Relaxed structures from a DFT study of an O vacancy near the interface of amorphous SiO2 on β-Ga2O3(-201)

They can include metastable forms and reference structures, such as a clean host or a free molecule. Learned potentials proposed many of the starting structures, and made any amorphous part.

A reaction's end (Ga60HO155Si33, charge +1), relaxed in HSE06:
249
Lattice="10.5862 0 0 0.3246 10.5813 0 0 0 27.0751" pbc="T T T"
Ga 4.09 6.856 0.297
Ga 7.983 0.624 0.36
Ga 10.245 2.926 0.655
Ga 1.738 4.795 0.693
O 9.761 1.147 0.845
O 3.488 5.198 0.85
O 5.803 7.206 0.914
O 8.032 9.433 0.904
O 1.409 3.059 1.12
O 8.952 6.562 1.056
O 2.058 0.347 1.213
Ga 6.363 8.869 1.315
O 10.747 8.912 1.273
O 6.931 1.667 1.409
O 3.026 8.024 1.385
O 4.1 2.414 1.488
O 6.274 4.51 1.475
O 5.126 10.14 1.537
O 9.056 3.888 1.599
O 0.818 6.005 1.706
Ga 4.535 4.124 2.215
Ga 0.13 0.113 2.276
Ga 5.304 1.247 2.328
Ga 7.42 3.264 2.297
Ga 6.559 6.138 2.34
Ga 9.014 8.498 2.281
Ga 2.456 2.129 2.403
Ga 1.47 7.579 2.419
Ga 3.505 9.641 2.405
Ga 9.669 5.498 2.541
O 7.176 8.042 2.979
O 0.763 1.56 3.31
O 1.687 9.344 3.33
O 9.504 10.092 3.266
O 2.953 3.715 3.402
O 5.052 5.718 3.392
O 10.008 7.319 3.425
O 3.456 0.776 3.455
O 5.765 2.905 3.458
O 7.932 5.36 3.462
O 6.339 0.145 3.653
O 8.502 2.314 3.673
O 4.506 8.58 3.689
O 10.689 4.419 3.752
O 2.291 6.578 3.804
Ga 8.011 0.639 4.168
Ga 10.202 2.718 4.191
Ga 1.818 4.858 4.226
Ga 6.166 9.085 4.247
Ga 4.018 6.911 4.26
Ga 1.528 9.444 5.217
Ga 3.394 0.964 5.287
Ga 5.577 3.107 5.258
Ga 7.761 5.239 5.295
Ga 9.921 7.34 5.285
O 5.066 1.443 5.883
O 7.255 3.577 5.889
O 9.439 5.679 5.911
O 1.004 7.806 5.871
O 3.192 9.877 5.859
O 0.029 0.054 6.006
O 6.574 6.43 6.037
O 8.717 8.528 6.013
O 7.865 0.735 6.059
O 2.246 2.161 6.091
O 10.069 2.834 6.075
O 4.428 4.29 6.074
O 1.659 4.949 6.101
O 3.834 7.065 6.11
O 6.006 9.189 6.08
Ga 0.663 1.587 7.048
Ga 9.381 10.058 7.021
Ga 6.081 0.385 7.1
Ga 8.275 2.481 7.086
Ga 2.874 3.716 7.08
Ga 10.486 4.575 7.112
Ga 5.038 5.819 7.085
Ga 2.061 6.706 7.087
Ga 7.189 7.938 7.085
Ga 4.215 8.828 7.108
O 9.463 1.235 8.092
O 1.085 3.339 8.148
O 3.262 5.455 8.113
O 0.517 6.114 8.14
O 5.435 7.584 8.088
O 2.664 8.242 8.118
O 7.588 9.7 8.082
O 4.841 10.392 8.113
O 6.743 1.888 8.199
O 8.928 3.974 8.177
O 1.637 0.513 8.302
O 6.075 4.765 8.341
O 8.228 6.849 8.321
O 10.372 8.983 8.282
O 3.899 2.681 8.351
Ga 3.318 1.011 8.836
Ga 7.759 5.177 8.915
Ga 9.919 7.303 8.853
Ga 1.478 9.417 8.868
Ga 5.576 3.107 8.957
Ga 9.335 1.339 9.927
Ga 5.283 7.678 9.934
Ga 7.456 9.779 9.918
Ga 0.963 3.428 10.007
Ga 3.128 5.556 9.954
O 6.994 8.079 10.431
O 4.813 6 10.487
O 9.134 10.255 10.455
O 0.398 1.786 10.581
O 2.631 3.913 10.604
O 3.12 1.19 10.664
O 2.036 6.807 10.745
O 9.803 7.327 10.73
O 4.21 8.947 10.665
O 1.285 9.442 10.718
O 5.603 3.258 10.831
O 7.659 5.203 10.807
O 10.388 4.595 10.903
O 6.073 0.16 11.105
O 8.315 2.309 11.242
Ga 4.2 0.02 11.693
Ga 0.527 6.19 11.672
Ga 7.981 7.04 11.676
Ga 2.692 8.407 11.698
Ga 10.164 9.162 11.687
Ga 5.738 4.979 11.82
Ga 1.428 0.728 11.893
Ga 8.823 4.114 11.913
Ga 3.511 2.897 12.02
Ga 6.403 1.963 12.063
O 8.539 8.667 12.561
O 2.967 10.063 12.63
O 10.356 0.171 12.674
O 4.688 1.594 12.716
O 6.391 6.519 12.666
O 0.676 7.847 12.846
Ga 9.084 1.404 12.939
O 1.914 2.33 12.885
O 4.2 4.486 12.856
O 3.703 7.385 12.945
O 1.47 5.183 12.987
O 8.99 5.88 12.96
Ga 7.046 9.679 13.012
O 6.926 3.619 13.196
O 7.405 0.803 13.293
O 9.698 3.099 13.312
Ga 3.13 5.802 13.611
Ga 5.444 7.856 13.617
Ga 0.852 3.575 13.709
Si 8.584 6.298 14.512
Si 0.627 7.806 14.479
O 7.507 7.493 14.799
Si 7.009 3.714 14.856
O 1.813 6.815 15.013
O 0.899 9.298 14.976
O 9.941 6.997 15.087
O 8.002 4.959 15.208
O 4.85 7.346 15.28
O 0.813 4.19 15.425
O 7.624 2.361 15.492
O 5.55 3.913 15.554
O 9.292 0.305 15.654
O 3.225 5.122 15.719
H 7.33 7.73 15.729
Si 1.596 5.467 15.962
Si 0.517 10.365 16.126
O 1.196 1.05 16.326
Si 8.116 1.142 16.417
O 3.263 2.728 16.446
Si 4.222 4.021 16.455
Si 4.84 8 16.714
O 6.869 0.246 16.93
O 3.913 9.336 16.85
O 6.405 8.404 17.09
Si 2.159 1.927 17.321
O 1.006 5.953 17.353
O 0.527 9.467 17.454
O 8.893 1.664 17.716
O 4.277 7.043 17.899
O 4.534 4.488 17.977
Si 6.767 9.691 18.026
O 3.082 0.996 18.242
O 8.089 4.091 18.175
O 1.314 2.866 18.333
Si 3.823 10.04 18.321
Si 0.2 6.224 18.738
O 9.166 6.364 18.655
Si 4.902 5.859 18.8
O 6.502 6.1 18.792
O 5.377 9.982 18.846
Si 8.437 2.679 18.865
Si 0.999 9.143 18.965
O 8.005 9.414 19.03
Si 7.92 5.417 19.091
O 2.59 9.38 19.155
O 0.756 7.599 19.327
O 7.064 2.16 19.556
Si 0.624 3.384 19.717
O 0.558 4.994 19.691
O 9.714 2.784 19.842
O 10.55 10.041 19.838
O 4.324 5.91 20.305
Si 9.005 9.741 20.279
O 7.921 4.941 20.631
O 8.094 0.412 21.085
Si 6.939 1.524 21.052
O 1.401 3.018 21.056
O 5.49 0.85 21.282
O 9.101 8.519 21.329
O 3.316 10.264 21.727
Si 4.399 5.578 21.913
Si 7.306 4.329 22.009
O 7.33 2.71 22.071
O 5.743 4.71 22.124
Si 4.136 0.797 22.168
O 3.551 2.281 22.161
Si 2.346 3.319 22.326
O 3.038 4.778 22.293
O 0.88 8.783 22.548
Si 9.824 8.64 22.783
Si 2.161 9.77 22.821
O 4.511 6.852 22.908
O 8.259 4.909 23.165
O 1.195 0.584 23.284
O 9.276 9.994 23.502
O 9.316 7.332 23.589
O 4.544 0.501 23.7
O 1.484 3.091 23.704
O 3.053 9.18 24.025
Si 8.257 6.209 24.128
O 6.722 6.631 24.238
Si 0.929 1.72 24.376
Si 5.211 7.167 24.37
O 5.516 8.748 24.641
Si 4.394 9.879 24.646
O 9.936 1.603 24.719
Si 8.994 0.258 24.879
O 7.68 0.756 25.641
O 8.693 5.795 25.61
O 4.277 6.67 25.575
O 1.675 1.422 25.797
O 9.905 9.726 25.923
O 4.069 10.449 26.127
O 10.786 7.248 26.312
O 1.78 9.379 26.331
Si 2.247 0.167 26.659
O 10.687 4.657 26.725
Si 0.346 8.796 26.697
Si 9.759 6.057 26.768
